Relaxed structures: F-43m ZnTe(110) on Pnma BaCl2(100)

5 cells of ZnTe(110) on 3 of BaCl2(100), with [1-11] along [011]; the film is strained by +3.9% and −2.1% in the plane and −1.2% along its normal. The learned potential PET-MAD placed the film on the substrate, for up to three pairs of terminations. DFT then relaxed up to 6 Å on each side of the interface, with the rest of the substrate held and the rest of the film rigid, and the same atoms of each slab alone.

The strained slab of F-43m ZnTe(110) alone (45 Te and 45 Zn atoms), relaxed in r2SCAN+rVV10:
90
Lattice="4.7076 9.4223 0 -9.4152 9.4223 0 0 0 30.72" pbc="T T F"
Te -2.739 4.467 6.699
Te 1.027 6.352 6.7
Te -5.562 10.121 6.701
Te -1.794 12.004 6.698
Te -4.621 17.66 6.699
Zn -1.421 6.54 7.439
Zn 2.343 8.425 7.438
Zn -8.012 10.31 7.438
Zn -4.244 12.193 7.438
Zn -0.482 14.077 7.44
Zn -2.11 3.204 8.918
Zn 1.658 5.087 8.916
Zn -4.932 8.856 8.919
Zn -1.167 10.74 8.917
Zn -3.992 16.395 8.916
Te 0.485 2.718 9.014
Te -6.104 6.488 9.014
Te -2.337 8.37 9.013
Te 1.427 10.257 9.013
Te -5.161 14.026 9.012
Te -2.798 4.585 11.099
Te 0.969 6.468 11.097
Zn -1.627 6.951 11.137
Zn 2.14 8.835 11.136
Te -5.623 10.237 11.098
Zn -8.218 10.719 11.138
Te -1.857 12.121 11.098
Zn -4.451 12.604 11.137
Zn -0.685 14.489 11.138
Te -4.681 17.774 11.098
Te 0.488 2.715 13.234
Zn -2.106 3.195 13.235
Zn 1.66 5.08 13.235
Te -6.103 6.483 13.234
Te -2.337 8.368 13.234
Zn -4.931 8.849 13.235
Te 1.429 10.252 13.234
Zn -1.165 10.733 13.235
Te -5.161 14.021 13.234
Zn -3.989 16.387 13.235
Te -2.807 4.599 15.36
Te 0.959 6.483 15.36
Zn -1.636 6.964 15.361
Zn 2.13 8.849 15.361
Te -5.632 10.252 15.36
Zn -8.226 10.733 15.361
Te -1.866 12.137 15.36
Zn -4.46 12.618 15.361
Zn -0.694 14.502 15.361
Te -4.691 17.79 15.36
Te 0.488 2.715 17.486
Zn -2.106 3.195 17.487
Zn 1.66 5.08 17.487
Te -6.103 6.483 17.486
Te -2.337 8.368 17.486
Zn -4.931 8.849 17.487
Te 1.429 10.252 17.486
Zn -1.165 10.733 17.487
Te -5.161 14.021 17.486
Zn -3.989 16.387 17.487
Te -2.799 4.587 19.622
Te 0.967 6.472 19.622
Zn -1.628 6.954 19.584
Zn 2.138 8.838 19.584
Te -5.624 10.241 19.622
Zn -8.219 10.723 19.584
Te -1.858 12.125 19.622
Zn -4.453 12.607 19.584
Zn -0.687 14.492 19.584
Te -4.682 17.778 19.622
Te 0.485 2.722 21.708
Te -6.106 6.491 21.708
Te -2.34 8.375 21.708
Te 1.426 10.26 21.708
Te -5.164 14.029 21.708
Zn -2.11 3.207 21.805
Zn 1.656 5.092 21.805
Zn -4.935 8.861 21.805
Zn -1.169 10.745 21.805
Zn -3.993 16.398 21.805
Zn -1.424 6.546 23.282
Zn 2.342 8.43 23.282
Zn -8.015 10.315 23.282
Zn -4.249 12.199 23.282
Zn -0.483 14.084 23.282
Te -2.739 4.471 24.022
Te 1.027 6.356 24.022
Te -5.564 10.124 24.022
Te -1.798 12.009 24.022
Te -4.622 17.662 24.022
